Relaxed structures from a DFT study of Co on Ru's site at the I2 stacking fault on (0001) in Ru (P63/mmc)

They can include metastable forms and reference structures, such as a clean host or a free molecule. Learned potentials proposed many of the starting structures, and made any amorphous part.

A guest at one site (CoRu143, net moment 1.5 μB), relaxed in r2SCAN:
144
Lattice="8.1128 -4.6839 0 0 9.3679 0 -1.3521 -0.7807 25.6536" pbc="T T T"
Ru 6.773 -3.899 2.089
Ru 2.697 -1.552 2.089
Ru 5.41 -1.56 2.089
Co 1.353 0.781 2.089
Ru 4.046 0.784 2.089
Ru 6.762 0.781 2.089
Ru 0.004 3.112 2.089
Ru 2.702 3.112 2.089
Ru 5.41 3.124 2.089
Ru 1.353 5.465 2.089
Ru 4.058 5.465 2.089
Ru 0.01 7.816 2.089
Ru 4.06 -2.34 4.219
Ru 6.766 -2.34 4.219
Ru 0.018 0.011 4.216
Ru 2.693 0.011 4.217
Ru 5.412 0.002 4.22
Ru 1.356 2.327 4.217
Ru 4.059 2.343 4.219
Ru 6.764 2.344 4.219
Ru 0.003 4.686 4.219
Ru 2.708 4.686 4.22
Ru 5.412 4.686 4.219
Ru 1.356 7.03 4.219
Ru 6.763 -3.905 6.357
Ru 2.705 -1.559 6.358
Ru 5.409 -1.562 6.355
Ru 1.352 0.781 6.355
Ru 4.055 0.779 6.357
Ru 6.761 0.781 6.358
Ru 0.003 3.122 6.358
Ru 2.702 3.122 6.357
Ru 5.409 3.123 6.356
Ru 1.352 5.465 6.355
Ru 4.057 5.465 6.358
Ru 0 7.809 6.357
Ru 4.058 -2.341 8.471
Ru 6.763 -2.341 8.467
Ru 0.002 0.001 8.472
Ru 2.706 0.001 8.472
Ru 5.41 0.001 8.471
Ru 1.354 2.343 8.472
Ru 4.058 2.343 8.467
Ru 6.763 2.343 8.471
Ru 0.002 4.685 8.471
Ru 2.706 4.684 8.471
Ru 5.411 4.686 8.471
Ru 1.354 7.027 8.467
Ru 6.752 -3.91 10.606
Ru 2.696 -1.567 10.607
Ru 5.399 -1.566 10.603
Ru 1.342 0.775 10.602
Ru 4.048 0.774 10.606
Ru 6.75 0.775 10.604
Ru -0.009 3.118 10.607
Ru 2.694 3.119 10.606
Ru 5.4 3.117 10.605
Ru 1.344 5.458 10.603
Ru 4.046 5.459 10.604
Ru -0.01 7.803 10.606
Ru 5.419 -3.118 12.837
Ru 1.363 -0.777 12.836
Ru 4.066 -0.776 12.834
Ru 6.771 -0.776 12.836
Ru 0.008 1.569 12.836
Ru 2.715 1.567 12.837
Ru 5.417 1.567 12.835
Ru 1.361 3.909 12.834
Ru 4.066 3.908 12.835
Ru 6.769 3.908 12.834
Ru 0.009 6.252 12.837
Ru 2.714 6.252 12.836
Ru 4.055 -2.343 14.97
Ru 6.759 -2.343 14.97
Ru -0.002 -0.001 14.972
Ru 2.703 -0.001 14.97
Ru 5.407 -0.001 14.97
Ru 1.351 2.341 14.97
Ru 4.054 2.341 14.97
Ru 6.759 2.341 14.97
Ru -0.002 4.683 14.97
Ru 2.702 4.683 14.97
Ru 5.407 4.683 14.97
Ru 1.35 7.025 14.97
Ru 5.408 -3.123 17.084
Ru 1.352 -0.781 17.082
Ru 4.056 -0.781 17.084
Ru 6.76 -0.781 17.084
Ru 0 1.561 17.082
Ru 2.704 1.561 17.085
Ru 5.409 1.561 17.084
Ru 1.352 3.903 17.084
Ru 4.056 3.904 17.084
Ru 6.76 3.903 17.082
Ru 0 6.245 17.084
Ru 2.704 6.245 17.084
Ru 4.053 -2.344 19.225
Ru 6.757 -2.344 19.222
Ru -0.004 -0.002 19.228
Ru 2.7 -0.002 19.222
Ru 5.405 -0.002 19.225
Ru 1.348 2.34 19.222
Ru 4.053 2.34 19.224
Ru 6.757 2.34 19.222
Ru -0.003 4.682 19.225
Ru 2.701 4.682 19.225
Ru 5.405 4.682 19.222
Ru 1.348 7.024 19.222
Ru 5.408 -3.124 21.363
Ru 1.351 -0.782 21.358
Ru 4.055 -0.781 21.358
Ru 6.759 -0.782 21.358
Ru -0.001 1.561 21.358
Ru 2.702 1.56 21.363
Ru 5.408 1.56 21.358
Ru 1.351 3.902 21.358
Ru 4.055 3.903 21.358
Ru 6.759 3.902 21.358
Ru -0.001 6.245 21.363
Ru 2.702 6.244 21.358
Ru 4.054 -2.343 23.491
Ru 6.761 -2.344 23.489
Ru -0.002 -0.001 23.492
Ru 2.7 -0.003 23.489
Ru 5.406 -0.001 23.489
Ru 1.347 2.34 23.489
Ru 4.054 2.341 23.491
Ru 6.758 2.343 23.489
Ru -0.002 4.683 23.491
Ru 2.702 4.682 23.489
Ru 5.408 4.681 23.489
Ru 1.351 7.027 23.489
Ru 2.707 -3.121 25.617
Ru 5.412 -3.122 25.617
Ru -1.335 -0.771 25.619
Ru 1.339 -0.771 25.619
Ru 4.059 -0.78 25.617
Ru 0.002 1.545 25.619
Ru 2.705 1.562 25.617
Ru 5.41 1.562 25.617
Ru -1.35 3.905 25.617
Ru 1.354 3.905 25.617
Ru 4.058 3.904 25.617
Ru 0.002 6.248 25.617

A guest at one site (CoRu143, net moment 1.9 μB), relaxed in r2SCAN:
144
Lattice="8.1128 -4.6839 0 0 9.3679 0 -1.3521 -0.7807 25.6536" pbc="T T T"
Ru 6.762 -3.902 2.09
Ru 2.705 -1.561 2.089
Ru 5.41 -1.561 2.091
Ru 1.353 0.781 2.097
Ru 4.057 0.782 2.09
Ru 6.762 0.781 2.091
Ru 0.001 3.123 2.089
Ru 2.706 3.123 2.09
Ru 5.409 3.123 2.09
Ru 1.354 5.466 2.091
Ru 4.058 5.465 2.091
Ru 0.002 7.808 2.09
Ru 4.06 -2.341 4.225
Ru 6.764 -2.34 4.231
Ru 0.004 0.002 4.223
Ru 2.708 0.002 4.224
Ru 5.412 0.002 4.225
Ru 1.356 2.344 4.224
Ru 4.06 2.344 4.232
Ru 6.764 2.343 4.225
Ru 0.003 4.687 4.225
Ru 2.708 4.686 4.225
Ru 5.411 4.686 4.225
Ru 1.356 7.028 4.231
Ru 6.765 -3.905 6.365
Ru 2.705 -1.557 6.363
Ru 5.41 -1.562 6.369
Ru 1.352 0.781 6.367
Ru 4.053 0.778 6.365
Ru 6.761 0.781 6.365
Ru 0.004 3.121 6.363
Ru 2.701 3.121 6.365
Ru 5.408 3.122 6.368
Ru 1.352 5.466 6.369
Ru 4.056 5.465 6.365
Ru 0 7.811 6.365
Ru 4.058 -2.342 8.473
Ru 6.767 -2.344 8.48
Ru 0.015 0.009 8.486
Ru 2.691 0.009 8.488
Ru 5.412 0.001 8.473
Ru 1.353 2.325 8.488
Ru 4.054 2.341 8.479
Ru 6.762 2.342 8.473
Ru 0.001 4.685 8.473
Ru 2.707 4.686 8.473
Ru 5.41 4.685 8.473
Ru 1.353 7.032 8.48
Ru 6.745 -3.912 10.61
Ru 2.701 -1.57 10.609
Ru 5.397 -1.566 10.608
Co 1.345 0.777 10.623
Ru 4.05 0.77 10.61
Ru 6.751 0.776 10.602
Ru -0.009 3.124 10.609
Ru 2.692 3.123 10.61
Ru 5.401 3.118 10.608
Ru 1.342 5.457 10.608
Ru 4.048 5.459 10.602
Ru -0.016 7.797 10.61
Ru 5.421 -3.118 12.838
Ru 1.361 -0.777 12.823
Ru 4.062 -0.773 12.832
Ru 6.771 -0.776 12.838
Ru 0.008 1.567 12.823
Ru 2.715 1.568 12.824
Ru 5.418 1.566 12.838
Ru 1.362 3.904 12.832
Ru 4.065 3.909 12.838
Ru 6.775 3.911 12.833
Ru 0.011 6.253 12.838
Ru 2.714 6.252 12.838
Ru 4.057 -2.343 14.968
Ru 6.765 -2.346 14.958
Ru 0.001 0.001 14.964
Ru 2.701 0.001 14.964
Ru 5.408 -0.003 14.969
Ru 1.351 2.339 14.964
Ru 4.05 2.338 14.958
Ru 6.758 2.341 14.969
Ru -0.001 4.685 14.968
Ru 2.702 4.685 14.969
Ru 5.406 4.682 14.969
Ru 1.351 7.031 14.958
Ru 5.409 -3.122 17.079
Ru 1.352 -0.78 17.079
Ru 4.055 -0.78 17.077
Ru 6.761 -0.781 17.079
Ru 0.001 1.56 17.079
Ru 2.703 1.561 17.08
Ru 5.408 1.561 17.079
Ru 1.352 3.902 17.077
Ru 4.056 3.903 17.079
Ru 6.762 3.904 17.077
Ru 0.001 6.246 17.079
Ru 2.704 6.246 17.079
Ru 4.053 -2.344 19.219
Ru 6.757 -2.344 19.218
Ru -0.004 -0.002 19.221
Ru 2.701 -0.002 19.22
Ru 5.405 -0.003 19.22
Ru 1.349 2.34 19.22
Ru 4.053 2.34 19.217
Ru 6.758 2.34 19.219
Ru -0.003 4.682 19.219
Ru 2.7 4.682 19.22
Ru 5.406 4.682 19.219
Ru 1.349 7.024 19.218
Ru 5.407 -3.123 21.355
Ru 1.351 -0.781 21.355
Ru 4.055 -0.781 21.352
Ru 6.759 -0.781 21.353
Ru -0.001 1.561 21.355
Ru 2.703 1.561 21.356
Ru 5.407 1.56 21.353
Ru 1.351 3.903 21.352
Ru 4.055 3.903 21.353
Ru 6.759 3.903 21.353
Ru -0.001 6.244 21.355
Ru 2.703 6.244 21.353
Ru 4.054 -2.343 23.484
Ru 6.758 -2.343 23.483
Ru -0.003 -0.002 23.486
Ru 2.702 -0.001 23.485
Ru 5.406 -0.002 23.485
Ru 1.35 2.341 23.485
Ru 4.054 2.341 23.483
Ru 6.759 2.341 23.484
Ru -0.002 4.683 23.484
Ru 2.701 4.682 23.485
Ru 5.406 4.683 23.484
Ru 1.35 7.025 23.483
Ru 2.706 -3.122 25.615
Ru 5.411 -3.122 25.615
Ru -1.35 -0.779 25.612
Ru 1.354 -0.779 25.613
Ru 4.059 -0.779 25.614
Ru 0.002 1.562 25.613
Ru 2.706 1.562 25.616
Ru 5.411 1.562 25.615
Ru -1.351 3.904 25.615
Ru 1.355 3.905 25.614
Ru 4.059 3.905 25.615
Ru 0.002 6.247 25.615

A guest at one site (CoRu143, net moment 1.4 μB), relaxed in r2SCAN:
144
Lattice="8.1128 -4.6839 0 0 9.3679 0 -1.3521 -0.7807 25.6536" pbc="T T T"
Ru 6.762 -3.903 2.092
Ru 2.705 -1.56 2.097
Ru 5.41 -1.56 2.092
Ru 1.354 0.782 2.092
Ru 4.058 0.781 2.091
Ru 6.762 0.782 2.091
Ru 0.002 3.122 2.097
Ru 2.706 3.124 2.091
Ru 5.411 3.124 2.097
Ru 1.354 5.465 2.092
Ru 4.058 5.465 2.091
Ru 0.001 7.807 2.092
Ru 4.06 -2.34 4.23
Ru 6.764 -2.341 4.226
Ru 0.004 0.002 4.232
Ru 2.707 0.005 4.227
Ru 5.413 0.002 4.227
Ru 1.358 2.342 4.227
Ru 4.06 2.344 4.229
Ru 6.767 2.343 4.227
Ru 0.004 4.686 4.23
Ru 2.708 4.686 4.227
Ru 5.413 4.689 4.227
Ru 1.354 7.028 4.226
Ru 6.777 -3.913 6.364
Ru 2.703 -1.56 6.365
Ru 5.409 -1.561 6.366
Ru 1.338 0.772 6.365
Ru 4.056 0.78 6.366
Ru 6.761 0.782 6.366
Ru 0 3.12 6.365
Ru 2.704 3.123 6.366
Ru 5.411 3.124 6.366
Ru 1.353 5.465 6.366
Ru 4.057 5.464 6.366
Ru 0 7.825 6.364
Ru 6.772 -2.352 8.474
Ru 4.058 -2.34 8.475
Co 0.001 0.001 8.477
Ru 2.691 -0.002 8.475
Ru 5.411 0.001 8.473
Ru 1.344 2.332 8.475
Ru 4.058 2.343 8.475
Ru 6.768 2.358 8.475
Ru 0.002 4.684 8.475
Ru 2.706 4.685 8.473
Ru 5.426 4.683 8.475
Ru 1.349 7.041 8.474
Ru 6.758 -3.912 10.606
Ru 2.694 -1.567 10.603
Ru 5.401 -1.567 10.604
Ru 1.338 0.773 10.606
Ru 4.046 0.775 10.604
Ru 6.751 0.776 10.604
Ru -0.01 3.116 10.603
Ru 2.694 3.117 10.604
Ru 5.399 3.117 10.604
Ru 1.344 5.461 10.604
Ru 4.047 5.459 10.604
Ru -0.008 7.809 10.606
Ru 5.427 -3.124 12.817
Ru 1.36 -0.774 12.836
Ru 4.068 -0.778 12.835
Ru 6.771 -0.771 12.834
Ru 0.01 1.565 12.836
Ru 2.702 1.56 12.816
Ru 5.415 1.565 12.834
Ru 1.361 3.912 12.835
Ru 4.063 3.907 12.834
Ru 6.771 3.909 12.837
Ru 2.718 6.249 12.834
Ru 0.008 6.262 12.817
Ru 4.054 -2.343 14.968
Ru 6.757 -2.343 14.966
Ru -0.002 -0.001 14.97
Ru 2.703 -0.001 14.966
Ru 5.407 -0.001 14.964
Ru 1.351 2.341 14.966
Ru 4.054 2.341 14.968
Ru 6.759 2.34 14.966
Ru -0.002 4.683 14.968
Ru 2.702 4.683 14.964
Ru 5.406 4.684 14.966
Ru 1.349 7.024 14.966
Ru 5.408 -3.123 17.079
Ru 1.352 -0.782 17.079
Ru 4.056 -0.781 17.081
Ru 6.76 -0.781 17.081
Ru -0.001 1.562 17.079
Ru 2.704 1.561 17.079
Ru 5.407 1.561 17.08
Ru 1.351 3.903 17.081
Ru 4.056 3.903 17.08
Ru 6.759 3.902 17.081
Ru 0 6.245 17.079
Ru 2.704 6.245 17.081
Ru 4.052 -2.344 19.221
Ru 6.757 -2.345 19.222
Ru -0.004 -0.002 19.219
Ru 2.7 -0.002 19.22
Ru 5.405 -0.002 19.217
Ru 1.348 2.339 19.22
Ru 4.053 2.34 19.221
Ru 6.757 2.34 19.221
Ru -0.004 4.682 19.221
Ru 2.7 4.682 19.217
Ru 5.405 4.681 19.221
Ru 1.348 7.024 19.222
Ru 5.407 -3.123 21.354
Ru 1.351 -0.781 21.355
Ru 4.055 -0.781 21.356
Ru 6.759 -0.782 21.355
Ru -0.001 1.561 21.355
Ru 2.703 1.561 21.354
Ru 5.407 1.56 21.355
Ru 1.351 3.903 21.356
Ru 4.054 3.902 21.355
Ru 6.759 3.903 21.359
Ru -0.001 6.244 21.354
Ru 2.702 6.244 21.355
Ru 4.054 -2.343 23.487
Ru 6.758 -2.343 23.487
Ru -0.002 -0.001 23.484
Ru 2.702 -0.001 23.486
Ru 5.406 -0.001 23.485
Ru 1.35 2.341 23.486
Ru 4.054 2.341 23.487
Ru 6.758 2.341 23.484
Ru -0.002 4.682 23.487
Ru 2.702 4.683 23.485
Ru 5.406 4.683 23.484
Ru 1.35 7.024 23.487
Ru 2.706 -3.121 25.617
Ru 5.411 -3.121 25.614
Ru -1.349 -0.779 25.619
Ru 1.354 -0.779 25.614
Ru 4.059 -0.779 25.616
Ru 0.002 1.562 25.614
Ru 2.707 1.563 25.616
Ru 5.411 1.563 25.614
Ru -1.35 3.904 25.617
Ru 1.355 3.905 25.616
Ru 4.059 3.905 25.614
Ru 0.002 6.247 25.614

A guest at one site (CoRu143, net moment 1.4 μB), relaxed in r2SCAN:
144
Lattice="8.1128 -4.6839 0 0 9.3679 0 -1.3521 -0.7807 25.6536" pbc="T T T"
Ru 6.764 -3.905 2.095
Ru 2.706 -1.558 2.094
Ru 5.41 -1.561 2.095
Ru 1.353 0.781 2.096
Ru 4.056 0.779 2.095
Ru 6.762 0.781 2.092
Ru 0.004 3.123 2.094
Ru 2.703 3.123 2.095
Ru 5.41 3.123 2.094
Ru 1.354 5.466 2.095
Ru 4.058 5.465 2.092
Ru 0 7.81 2.095
Ru 4.061 -2.34 4.226
Ru 6.765 -2.34 4.227
Ru 0.019 0.011 4.23
Ru 2.692 0.011 4.229
Ru 5.413 0.002 4.226
Ru 1.356 2.326 4.229
Ru 4.059 2.344 4.227
Ru 6.763 2.344 4.226
Ru 0.003 4.687 4.226
Ru 2.708 4.687 4.226
Ru 5.411 4.685 4.226
Ru 1.356 7.029 4.227
Ru 6.772 -3.901 6.362
Ru 2.697 -1.553 6.362
Ru 5.408 -1.561 6.362
Co 1.352 0.781 6.359
Ru 4.045 0.783 6.362
Ru 6.761 0.781 6.362
Ru 0.003 3.113 6.362
Ru 2.701 3.111 6.362
Ru 5.409 3.123 6.362
Ru 1.352 5.465 6.362
Ru 4.057 5.465 6.362
Ru 0.008 7.815 6.362
Ru 4.059 -2.342 8.471
Ru 6.763 -2.341 8.47
Ru 0.02 0.012 8.466
Ru 2.686 0.013 8.467
Ru 5.411 0 8.471
Ru 1.354 2.32 8.467
Ru 4.058 2.343 8.47
Ru 6.761 2.342 8.471
Ru 0.002 4.686 8.471
Ru 2.705 4.686 8.471
Ru 5.409 4.684 8.471
Ru 1.354 7.027 8.47
Ru 6.753 -3.916 10.6
Ru 2.7 -1.562 10.602
Ru 5.397 -1.565 10.601
Ru 1.341 0.774 10.604
Ru 4.046 0.768 10.6
Ru 6.75 0.774 10.603
Ru -0.003 3.119 10.602
Ru 2.688 3.121 10.6
Ru 5.401 3.118 10.603
Ru 1.343 5.457 10.601
Ru 4.045 5.458 10.603
Ru -0.015 7.806 10.6
Ru 5.421 -3.117 12.833
Ru 1.362 -0.781 12.836
Ru 4.064 -0.775 12.832
Ru 6.772 -0.778 12.833
Ru 0.005 1.57 12.836
Ru 2.718 1.569 12.837
Ru 5.415 1.567 12.833
Ru 1.361 3.907 12.832
Ru 4.065 3.906 12.833
Ru 6.77 3.909 12.832
Ru 0.011 6.253 12.833
Ru 2.713 6.254 12.833
Ru 4.055 -2.343 14.968
Ru 6.759 -2.343 14.968
Ru -0.001 -0.001 14.968
Ru 2.703 -0.001 14.966
Ru 5.407 -0.001 14.968
Ru 1.351 2.341 14.966
Ru 4.055 2.341 14.968
Ru 6.759 2.341 14.967
Ru -0.002 4.683 14.968
Ru 2.702 4.683 14.968
Ru 5.406 4.683 14.967
Ru 1.351 7.025 14.968
Ru 5.408 -3.123 17.082
Ru 1.352 -0.78 17.081
Ru 4.056 -0.781 17.08
Ru 6.76 -0.78 17.081
Ru 0 1.561 17.081
Ru 2.704 1.561 17.081
Ru 5.409 1.561 17.081
Ru 1.352 3.903 17.08
Ru 4.056 3.904 17.081
Ru 6.761 3.903 17.08
Ru -0.001 6.245 17.082
Ru 2.704 6.245 17.081
Ru 4.053 -2.344 19.222
Ru 6.757 -2.344 19.221
Ru -0.004 -0.002 19.225
Ru 2.701 -0.002 19.221
Ru 5.405 -0.002 19.222
Ru 1.349 2.34 19.221
Ru 4.053 2.34 19.221
Ru 6.757 2.34 19.221
Ru -0.003 4.682 19.222
Ru 2.701 4.682 19.222
Ru 5.405 4.682 19.221
Ru 1.349 7.024 19.221
Ru 5.407 -3.123 21.357
Ru 1.351 -0.781 21.355
Ru 4.055 -0.781 21.357
Ru 6.759 -0.781 21.357
Ru -0.001 1.561 21.355
Ru 2.703 1.561 21.357
Ru 5.407 1.561 21.357
Ru 1.351 3.903 21.357
Ru 4.055 3.903 21.357
Ru 6.759 3.903 21.356
Ru -0.001 6.244 21.357
Ru 2.703 6.244 21.357
Ru 4.054 -2.343 23.488
Ru 6.759 -2.343 23.485
Ru -0.002 -0.001 23.49
Ru 2.702 -0.001 23.486
Ru 5.406 -0.001 23.487
Ru 1.35 2.341 23.486
Ru 4.054 2.341 23.488
Ru 6.758 2.341 23.486
Ru -0.002 4.683 23.488
Ru 2.702 4.683 23.487
Ru 5.407 4.682 23.486
Ru 1.35 7.025 23.485
Ru 2.706 -3.121 25.617
Ru 5.412 -3.122 25.62
Ru -1.35 -0.779 25.616
Ru 1.355 -0.779 25.616
Ru 4.058 -0.779 25.617
Ru 0.002 1.563 25.616
Ru 2.706 1.562 25.62
Ru 5.411 1.563 25.617
Ru -1.35 3.904 25.617
Ru 1.355 3.904 25.617
Ru 4.059 3.905 25.617
Ru 0.002 6.247 25.62

A guest at one site (CoRu143, net moment 1.4 μB), relaxed in r2SCAN:
144
Lattice="8.1128 -4.6839 0 0 9.3679 0 -1.3521 -0.7807 25.6536" pbc="T T T"
Ru 6.778 -3.912 2.083
Ru 2.705 -1.56 2.085
Ru 5.409 -1.56 2.086
Ru 1.338 0.773 2.082
Ru 4.058 0.782 2.086
Ru 6.762 0.781 2.086
Ru 0.001 3.122 2.085
Ru 2.706 3.123 2.086
Ru 5.411 3.124 2.085
Ru 1.353 5.465 2.086
Ru 4.057 5.466 2.086
Ru 0.001 7.825 2.083
Ru 4.06 -2.34 4.216
Ru 6.763 -2.342 4.219
Ru 0.004 0.002 4.215
Ru 2.706 0.005 4.217
Ru 5.412 0.002 4.219
Ru 1.357 2.341 4.217
Ru 4.06 2.344 4.217
Ru 6.767 2.344 4.218
Ru 0.004 4.686 4.216
Ru 2.708 4.686 4.219
Ru 5.414 4.688 4.218
Ru 1.353 7.028 4.219
Ru 6.761 -3.903 6.359
Ru 2.704 -1.561 6.355
Ru 5.409 -1.561 6.358
Ru 1.352 0.781 6.359
Ru 4.057 0.78 6.358
Ru 6.761 0.781 6.359
Ru 0.001 3.122 6.355
Ru 2.704 3.123 6.358
Ru 5.41 3.123 6.355
Ru 1.353 5.465 6.358
Ru 4.057 5.464 6.359
Ru 0 7.807 6.359
Ru 4.057 -2.341 8.471
Ru 6.762 -2.342 8.473
Ru 0.002 0.001 8.469
Ru 2.705 0.001 8.473
Ru 5.41 0.001 8.471
Ru 1.354 2.342 8.473
Ru 4.059 2.343 8.471
Ru 6.763 2.343 8.473
Ru 0.002 4.684 8.471
Ru 2.706 4.685 8.471
Ru 5.411 4.685 8.473
Ru 1.353 7.027 8.473
Ru 6.75 -3.908 10.607
Ru 2.695 -1.567 10.605
Ru 5.399 -1.567 10.605
Ru 1.344 0.776 10.609
Ru 4.047 0.775 10.605
Ru 6.752 0.776 10.606
Ru -0.01 3.117 10.605
Ru 2.695 3.117 10.605
Ru 5.398 3.117 10.605
Ru 1.343 5.459 10.605
Ru 4.047 5.459 10.606
Ru -0.009 7.8 10.607
Ru 5.418 -3.118 12.836
Ru 1.361 -0.775 12.837
Ru 4.066 -0.775 12.838
Ru 6.77 -0.775 12.838
Ru 0.01 1.566 12.837
Ru 2.712 1.566 12.836
Ru 5.418 1.566 12.837
Ru 1.362 3.909 12.838
Ru 4.065 3.909 12.837
Ru 6.772 3.91 12.841
Ru 2.714 6.25 12.838
Ru 0.009 6.251 12.836
Ru 4.054 -2.343 14.972
Ru 6.759 -2.343 14.972
Ru -0.002 -0.001 14.97
Ru 2.703 -0.001 14.972
Ru 5.407 -0.001 14.971
Ru 1.351 2.341 14.972
Ru 4.055 2.341 14.972
Ru 6.759 2.341 14.97
Ru -0.002 4.682 14.972
Ru 2.703 4.683 14.971
Ru 5.407 4.683 14.97
Ru 1.351 7.025 14.972
Ru 5.408 -3.123 17.083
Ru 1.351 -0.781 17.083
Ru 4.056 -0.781 17.085
Ru 6.76 -0.781 17.086
Ru 0 1.561 17.083
Ru 2.705 1.561 17.085
Ru 5.408 1.561 17.084
Ru 1.352 3.903 17.085
Ru 4.056 3.903 17.084
Ru 6.76 3.903 17.088
Ru 0 6.245 17.083
Ru 2.703 6.245 17.086
Ru 4.053 -2.344 19.225
Ru 6.757 -2.345 19.229
Ru -0.003 -0.002 19.224
Ru 2.7 -0.002 19.225
Ru 5.405 -0.002 19.225
Ru 1.348 2.34 19.225
Ru 4.054 2.34 19.229
Ru 6.757 2.339 19.224
Ru -0.003 4.682 19.225
Ru 2.701 4.682 19.225
Ru 5.405 4.682 19.224
Ru 1.348 7.024 19.229
Ru 5.406 -3.126 21.36
Ru 1.349 -0.779 21.36
Ru 4.055 -0.781 21.359
Ru 6.759 -0.782 21.362
Ru 0 1.558 21.36
Ru 2.703 1.561 21.361
Ru 5.41 1.561 21.361
Ru 1.351 3.903 21.359
Ru 4.057 3.905 21.361
Ru 6.759 3.903 21.362
Ru -0.004 6.245 21.36
Ru 2.703 6.245 21.362
Ru 4.054 -2.343 23.488
Ru 6.758 -2.345 23.488
Ru -0.018 -0.01 23.491
Ru 2.703 -0.001 23.488
Ru 5.406 -0.002 23.488
Ru 1.35 2.341 23.488
Ru 4.055 2.341 23.488
Ru 6.758 2.359 23.491
Ru -0.002 4.682 23.488
Ru 2.701 4.683 23.488
Ru 5.422 4.673 23.491
Ru 1.348 7.025 23.488
Ru 2.707 -3.121 25.613
Ru 5.419 -3.129 25.613
Co -1.35 -0.779 25.613
Ru 1.343 -0.782 25.613
Ru 4.059 -0.779 25.613
Ru -0.006 1.555 25.613
Ru 2.706 1.563 25.613
Ru 5.414 1.574 25.613
Ru -1.35 3.905 25.613
Ru 1.355 3.905 25.613
Ru 4.07 3.902 25.613
Ru -0.001 6.257 25.613
